Relaxed structures from a DFT study of the ligand transfer F* + HCl → Cl* + HF, which hands Cl to a top La atom (originally bonded to 9 F) on LaF3(0001)

They can include metastable forms and reference structures, such as a clean host or a free molecule. Learned potentials proposed many of the starting structures, and made any amorphous part.

A slab (81 F and 27 La atoms), relaxed in r2SCAN+rVV10 with the first 24 atoms held:
108
Lattice="12.3864 0 0 6.1932 10.727 0 0 0 25" pbc="T T F"
F 9.851 0.834 6.003
F 6.738 0.966 6.004
F 1.99 1.778 6.003
F 3.66 4.408 6.004
F 12.938 4.535 6
F 8.18 5.353 6.004
F 9.845 7.982 6
F 6.738 8.114 6.003
F 14.376 8.937 6
F 10.323 3.577 6.57
F 16.513 7.152 6.57
F 10.322 10.725 6.57
F 0 0 7.025
F 6.193 3.575 7.031
F 12.386 7.151 7.018
La 8.314 2.275 7.205
La 4.007 2.389 7.205
La 12.455 2.486 7.204
La 14.505 5.848 7.205
La 10.198 5.968 7.205
La 6.259 6.062 7.205
La 8.312 9.424 7.204
La 16.392 9.543 7.204
La 12.455 9.638 7.205
F 8.257 0.001 8.007
F 2.065 3.574 8.007
F 8.257 7.151 8.007
F 2.271 0.896 8.413
F 5.833 1.159 8.415
F 10.475 1.518 8.413
F 8.466 4.472 8.415
F 12.03 4.739 8.411
F 4.281 5.095 8.415
F 14.653 8.049 8.411
F 5.834 8.313 8.414
F 10.475 8.666 8.411
F 8.123 2.129 9.608
F 12.674 2.396 9.607
F 3.976 2.627 9.607
F 14.316 5.705 9.607
F 6.482 5.971 9.608
F 10.169 6.203 9.608
F 8.124 9.279 9.607
F 12.673 9.546 9.608
F 16.359 9.778 9.607
F 4.128 0 10.39
F 10.322 3.576 10.389
F 4.129 7.151 10.389
F -0.001 -0.001 10.838
La 6.192 1.145 10.839
La 2.104 1.214 10.838
La 10.281 1.215 10.838
F 6.194 3.576 10.841
La 12.386 4.721 10.838
La 4.088 4.79 10.839
La 8.298 4.79 10.839
F 12.386 7.151 10.841
La 6.193 8.295 10.838
La 10.282 8.367 10.838
La 14.491 8.366 10.838
F 8.257 -0.001 11.287
F 2.064 3.575 11.286
F 8.258 7.151 11.287
F 4.261 2.128 12.068
F 12.098 2.396 12.068
F 8.413 2.626 12.069
F 10.455 5.702 12.069
F 5.906 5.973 12.068
F 14.606 6.202 12.069
F 16.648 9.278 12.068
F 12.097 9.548 12.068
F 8.411 9.778 12.068
F 10.118 0.896 13.262
F 6.55 1.163 13.263
F 1.91 1.516 13.262
F 3.927 4.473 13.264
F 12.743 4.738 13.262
F 8.104 5.09 13.264
F 10.118 8.047 13.262
F 6.55 8.314 13.263
F 14.296 8.667 13.262
F 4.128 0 13.67
F 10.322 3.575 13.67
F 4.128 7.152 13.67
La 4.074 2.273 14.472
La 8.381 2.392 14.472
La 12.319 2.486 14.472
La 10.267 5.848 14.472
La 14.573 5.968 14.472
La 6.123 6.062 14.472
La 16.461 9.425 14.472
La 8.381 9.542 14.472
La 12.318 9.638 14.472
F 0 -0.001 14.654
F 6.193 3.575 14.657
F 12.386 7.151 14.656
F 8.258 0 15.104
F 2.065 3.576 15.102
F 8.257 7.15 15.103
F 2.535 0.834 15.674
F 5.646 0.961 15.674
F 10.397 1.778 15.673
F 8.731 4.407 15.675
F 11.841 4.537 15.673
F 4.202 5.358 15.675
F 14.922 7.986 15.674
F 5.646 8.113 15.674
F 10.395 8.931 15.674

A slab (1 Cl, 81 F, 1 H and 27 La atoms), relaxed in r2SCAN+rVV10 with the first 24 atoms held:
110
Lattice="12.3864 0 0 6.1932 10.727 0 0 0 25" pbc="T T F"
F 9.851 0.834 6.003
F 6.738 0.966 6.004
F 1.99 1.778 6.003
F 3.66 4.408 6.004
F 12.938 4.535 6
F 8.18 5.353 6.004
F 9.845 7.982 6
F 6.738 8.114 6.003
F 14.376 8.937 6
F 10.323 3.577 6.57
F 16.513 7.152 6.57
F 10.322 10.725 6.57
F 0 0 7.025
F 6.193 3.575 7.031
F 12.386 7.151 7.018
La 8.314 2.275 7.205
La 4.007 2.389 7.205
La 12.455 2.486 7.204
La 14.505 5.848 7.205
La 10.198 5.968 7.205
La 6.259 6.062 7.205
La 8.312 9.424 7.204
La 16.392 9.543 7.204
La 12.455 9.638 7.205
F 8.257 0 8.012
F 2.064 3.577 8.008
F 8.258 7.151 8.01
F 2.271 0.9 8.415
F 5.831 1.155 8.418
F 10.474 1.515 8.412
F 8.471 4.476 8.412
F 12.029 4.733 8.405
F 4.276 5.094 8.428
F 14.659 8.052 8.407
F 5.835 8.312 8.406
F 10.469 8.671 8.41
F 8.117 2.132 9.607
F 12.675 2.393 9.61
F 3.972 2.631 9.612
F 14.296 5.719 9.608
F 6.486 5.972 9.601
F 10.194 6.209 9.606
F 8.117 9.289 9.605
F 12.665 9.523 9.607
F 16.373 9.775 9.61
F 4.127 0.01 10.391
F 10.316 3.571 10.369
F 4.13 7.141 10.38
La 2.105 1.222 10.847
La 6.186 1.155 10.849
La 10.277 1.217 10.839
F 6.195 3.583 10.841
La 12.371 4.721 10.829
La 8.3 4.791 10.831
La 6.189 8.3 10.825
La 10.284 8.377 10.837
La 14.494 8.36 10.828
F 12.383 0.004 10.867
La 4.088 4.78 10.861
F 12.386 7.151 10.908
F 14.442 3.587 11.302
F 8.26 7.155 11.271
F 14.446 10.721 11.278
F 4.26 2.165 12.077
F 12.088 2.417 12.071
F 8.411 2.629 12.068
F 10.425 5.679 12.06
F 5.905 5.982 12.058
F 14.64 6.185 12.063
F 16.634 9.257 12.073
F 12.091 9.576 12.066
F 8.424 9.777 12.067
F 10.102 0.886 13.247
F 6.564 8.297 13.239
F 6.543 1.182 13.262
F 1.905 1.528 13.257
F 3.978 4.517 13.348
F 12.704 4.79 13.258
F 8.093 5.089 13.257
F 10.142 8.04 13.258
F 14.272 8.607 13.257
F 4.116 0.002 13.678
F 10.316 3.558 13.677
F 4.134 7.156 13.697
La 14.536 6.011 14.445
La 6.146 6.074 14.444
La 4.075 2.252 14.529
La 8.37 2.385 14.48
La 12.326 2.485 14.476
La 10.27 5.832 14.465
La 16.46 9.436 14.475
La 8.369 9.534 14.47
La 12.305 9.624 14.468
F 12.376 -0.001 14.61
F 6.189 3.601 14.683
F 12.371 7.146 14.702
F 14.446 3.63 15.056
F 8.261 7.137 15.084
F 14.449 10.714 15.073
F 5.692 8.14 15.648
F 2.473 0.827 15.661
F 5.682 0.902 15.662
F 10.397 1.744 15.658
F 8.735 4.407 15.668
F 11.832 4.519 15.676
F 14.908 8.005 15.674
F 10.373 8.932 15.671
F 4.186 5.515 15.818
H 4.221 4.431 16.801
Cl 4.285 3.25 17.46

A slab (1 Cl, 81 F, 1 H and 27 La atoms), relaxed in r2SCAN+rVV10 with the first 24 atoms held:
110
Lattice="12.3864 0 0 6.1932 10.727 0 0 0 25" pbc="T T F"
F 9.851 0.834 6.003
F 6.738 0.966 6.004
F 1.99 1.778 6.003
F 3.66 4.408 6.004
F 12.938 4.535 6
F 8.18 5.353 6.004
F 9.845 7.982 6
F 6.738 8.114 6.003
F 14.376 8.937 6
F 10.323 3.577 6.57
F 16.513 7.152 6.57
F 10.322 10.725 6.57
F 0 0 7.025
F 6.193 3.575 7.031
F 12.386 7.151 7.018
La 8.314 2.275 7.205
La 4.007 2.389 7.205
La 12.455 2.486 7.204
La 14.505 5.848 7.205
La 10.198 5.968 7.205
La 6.259 6.062 7.205
La 8.312 9.424 7.204
La 16.392 9.543 7.204
La 12.455 9.638 7.205
F 8.258 0 8.007
F 2.064 3.575 8.008
F 8.257 7.151 8.008
F 2.27 0.895 8.413
F 5.833 1.158 8.421
F 10.474 1.518 8.411
F 8.467 4.473 8.416
F 12.026 4.734 8.412
F 4.279 5.096 8.416
F 14.658 8.05 8.407
F 5.836 8.313 8.412
F 10.472 8.668 8.411
F 8.124 2.125 9.606
F 12.67 2.388 9.607
F 3.97 2.629 9.608
F 14.306 5.713 9.604
F 6.484 5.974 9.607
F 10.175 6.206 9.608
F 8.121 9.283 9.613
F 12.673 9.535 9.607
F 16.368 9.779 9.605
F 4.132 0.005 10.384
F 10.316 3.575 10.392
F 4.131 7.147 10.381
La 2.108 1.217 10.84
La 10.282 1.214 10.835
F 6.191 3.578 10.829
La 12.379 4.723 10.84
La 4.087 4.787 10.84
La 8.295 4.792 10.839
La 6.19 8.294 10.837
La 10.282 8.371 10.836
La 14.494 8.361 10.829
La 6.194 1.15 10.852
F 12.385 7.153 10.869
F 6.196 10.725 10.861
F 14.445 3.578 11.283
F 8.259 7.156 11.289
F 14.45 10.721 11.289
F 4.264 2.134 12.075
F 12.096 2.406 12.067
F 8.392 2.616 12.066
F 10.441 5.702 12.067
F 5.905 5.968 12.068
F 14.615 6.192 12.057
F 16.638 9.275 12.063
F 12.089 9.566 12.065
F 8.441 9.786 12.079
F 10.122 0.896 13.252
F 6.539 1.153 13.293
F 1.912 1.532 13.262
F 3.919 4.472 13.268
F 12.721 4.759 13.265
F 8.099 5.087 13.26
F 10.152 8.058 13.271
F 6.558 8.317 13.253
F 14.28 8.626 13.253
F 4.139 0.023 13.717
F 10.311 3.565 13.66
F 4.137 7.162 13.656
La 4.044 2.304 14.498
La 8.375 2.383 14.468
La 12.309 2.483 14.471
La 10.262 5.836 14.47
La 14.573 5.987 14.46
La 6.124 6.061 14.475
La 16.468 9.428 14.467
La 8.384 9.543 14.478
La 12.318 9.601 14.459
F 0.001 0 14.64
F 6.184 3.563 14.637
F 12.379 7.139 14.69
F 14.43 3.596 15.085
F 8.263 7.149 15.094
F 14.452 10.71 15.078
F 2.51 0.832 15.67
F 10.387 1.758 15.666
F 8.716 4.402 15.666
F 11.807 4.512 15.679
F 4.188 5.41 15.66
F 14.921 8.002 15.666
F 5.662 8.123 15.664
F 10.397 8.937 15.688
F 5.704 0.9 15.756
H 5.207 1.712 17.086
Cl 4.573 2.744 17.613

A slab (1 Cl, 81 F, 1 H and 27 La atoms), relaxed in r2SCAN+rVV10 with the first 24 atoms held:
110
Lattice="12.3864 0 0 6.1932 10.727 0 0 0 25" pbc="T T F"
F 9.851 0.834 6.003
F 6.738 0.966 6.004
F 1.99 1.778 6.003
F 3.66 4.408 6.004
F 12.938 4.535 6
F 8.18 5.353 6.004
F 9.845 7.982 6
F 6.738 8.114 6.003
F 14.376 8.937 6
F 10.323 3.577 6.57
F 16.513 7.152 6.57
F 10.322 10.725 6.57
F 0 0 7.025
F 6.193 3.575 7.031
F 12.386 7.151 7.018
La 8.314 2.275 7.205
La 4.007 2.389 7.205
La 12.455 2.486 7.204
La 14.505 5.848 7.205
La 10.198 5.968 7.205
La 6.259 6.062 7.205
La 8.312 9.424 7.204
La 16.392 9.543 7.204
La 12.455 9.638 7.205
F 8.259 0.006 7.998
F 2.07 3.571 8.004
F 8.25 7.149 8.008
F 2.273 0.895 8.422
F 5.835 1.172 8.432
F 10.472 1.523 8.426
F 8.452 4.462 8.41
F 12.037 4.752 8.4
F 4.288 5.082 8.397
F 14.633 8.052 8.391
F 5.833 8.314 8.427
F 10.488 8.646 8.396
F 8.139 2.138 9.633
F 12.658 2.432 9.599
F 3.983 2.603 9.635
F 14.378 5.697 9.592
F 6.445 5.957 9.619
F 10.125 6.144 9.602
F 8.166 9.273 9.61
F 12.668 9.614 9.613
F 16.313 9.762 9.603
F 16.507 7.175 10.433
F 10.333 3.573 10.491
F 12.392 7.153 10.525
F 10.325 10.705 10.462
F 6.194 10.719 10.65
La 2.091 1.22 10.842
La 10.288 1.194 10.85
F 6.178 3.567 10.808
La 12.411 4.748 10.809
La 4.095 4.803 10.807
La 8.284 4.775 10.831
La 6.208 8.307 10.848
La 10.295 8.325 10.807
La 14.459 8.377 10.796
La 6.198 1.14 10.888
F 2.073 3.56 11.189
F 8.239 7.152 11.196
F 8.266 0.01 11.28
F 12.136 2.251 12.072
F 8.364 2.642 12.12
F 10.599 5.823 12.08
F 5.847 5.974 12.107
F 14.469 6.254 12.055
F 12.11 9.394 12.097
F 16.747 9.363 12.071
F 8.314 9.852 12.105
F 4.294 2.028 12.156
F 3.622 4.383 13.151
F 12.88 4.483 13.167
F 8.19 5.389 13.162
F 9.858 8.094 13.162
F 14.459 8.814 13.167
F 6.658 0.949 13.353
F 10.171 0.954 13.352
F 1.963 1.472 13.362
F 6.485 8.335 13.351
F 10.26 3.689 13.743
F 16.44 7.038 13.783
F 6.184 3.624 13.98
F 12.414 7.071 14
F 10.542 10.7 14.053
La 14.468 5.811 14.446
La 4.066 2.405 14.521
La 8.312 2.385 14.514
La 12.23 2.494 14.459
La 6.193 6.022 14.503
La 10.191 6.033 14.48
La 12.543 9.416 14.517
La 16.502 9.363 14.454
La 8.433 9.622 14.486
F 6.198 10.722 14.762
F 14.364 3.484 15.219
F 8.163 7.299 15.205
F 14.573 10.705 15.17
F 8.313 4.573 15.547
F 11.972 4.817 15.535
F 4.292 4.899 15.535
F 14.515 7.952 15.538
F 10.594 8.343 15.519
F 2.685 0.804 15.792
F 10.355 2.011 15.774
F 5.439 7.975 15.779
F 6.099 1.858 15.895
H 6.091 0.842 16.715
Cl 12.25 10.322 17.393

A slab (1 Cl, 80 F and 27 La atoms), relaxed in r2SCAN+rVV10 with the first 24 atoms held:
108
Lattice="12.3864 0 0 6.1932 10.727 0 0 0 25" pbc="T T F"
F 9.851 0.834 6.003
F 6.738 0.966 6.004
F 1.99 1.778 6.003
F 3.66 4.408 6.004
F 12.938 4.535 6
F 8.18 5.353 6.004
F 9.845 7.982 6
F 6.738 8.114 6.003
F 14.376 8.937 6
F 10.323 3.577 6.57
F 16.513 7.152 6.57
F 10.322 10.725 6.57
F 0 0 7.025
F 6.193 3.575 7.031
F 12.386 7.151 7.018
La 8.314 2.275 7.205
La 4.007 2.389 7.205
La 12.455 2.486 7.204
La 14.505 5.848 7.205
La 10.198 5.968 7.205
La 6.259 6.062 7.205
La 8.312 9.424 7.204
La 16.392 9.543 7.204
La 12.455 9.638 7.205
F 2.06 3.57 8.006
F 8.254 7.158 8.007
F 14.457 10.725 8
F 2.274 0.89 8.409
F 5.844 1.174 8.423
F 10.473 1.52 8.413
F 8.45 4.469 8.408
F 12.023 4.731 8.419
F 4.287 5.082 8.398
F 14.658 8.051 8.412
F 5.834 8.317 8.417
F 10.476 8.669 8.419
F 8.152 2.11 9.617
F 12.653 2.354 9.611
F 3.953 2.609 9.606
F 14.335 5.686 9.586
F 6.471 5.991 9.606
F 10.134 6.191 9.599
F 8.11 9.312 9.629
F 12.693 9.584 9.606
F 16.382 9.784 9.62
F 10.31 3.59 10.42
F 16.505 7.139 10.391
F 10.348 10.723 10.406
F 6.187 3.57 10.722
F 12.385 7.158 10.704
La 2.116 1.198 10.834
La 10.29 1.228 10.846
La 12.393 4.731 10.841
La 4.083 4.775 10.807
La 8.279 4.795 10.827
La 6.177 8.287 10.845
La 10.283 8.355 10.84
La 14.482 8.367 10.83
La 6.217 1.15 10.861
F 6.195 10.717 10.943
F 14.432 3.553 11.235
F 8.249 7.177 11.26
F 14.475 10.717 11.315
F 14.518 6.201 12.029
F 4.294 2.126 12.086
F 12.074 2.439 12.074
F 8.339 2.628 12.089
F 10.512 5.777 12.058
F 5.9 5.92 12.076
F 16.625 9.221 12.082
F 12.125 9.487 12.067
F 8.497 9.804 12.112
F 3.682 4.437 13.156
F 8.183 5.296 13.174
F 10.185 0.895 13.282
F 6.618 1.003 13.298
F 1.896 1.535 13.271
F 12.691 4.744 13.296
F 10.181 8.096 13.301
F 6.557 8.336 13.286
F 14.3 8.537 13.286
F 10.226 3.585 13.685
F 4.179 7.055 13.69
F 4.214 0.094 13.815
F 6.174 3.574 14.148
La 14.57 5.959 14.435
La 8.316 2.314 14.513
La 3.982 2.431 14.484
La 12.232 2.475 14.474
La 10.239 5.856 14.46
La 6.237 6.013 14.494
La 16.527 9.343 14.47
La 8.432 9.607 14.505
La 12.355 9.563 14.461
F 12.384 7.118 14.705
F 6.2 10.713 14.733
F 14.532 10.592 15.047
F 14.33 3.606 15.141
F 8.306 7.225 15.134
F 4.279 5.025 15.536
F 8.401 4.494 15.553
F 2.528 0.9 15.695
F 10.336 1.81 15.714
F 11.683 4.49 15.705
F 15.006 7.89 15.697
F 5.648 8.01 15.714
F 10.441 8.983 15.715
Cl 5.981 1.305 16.283
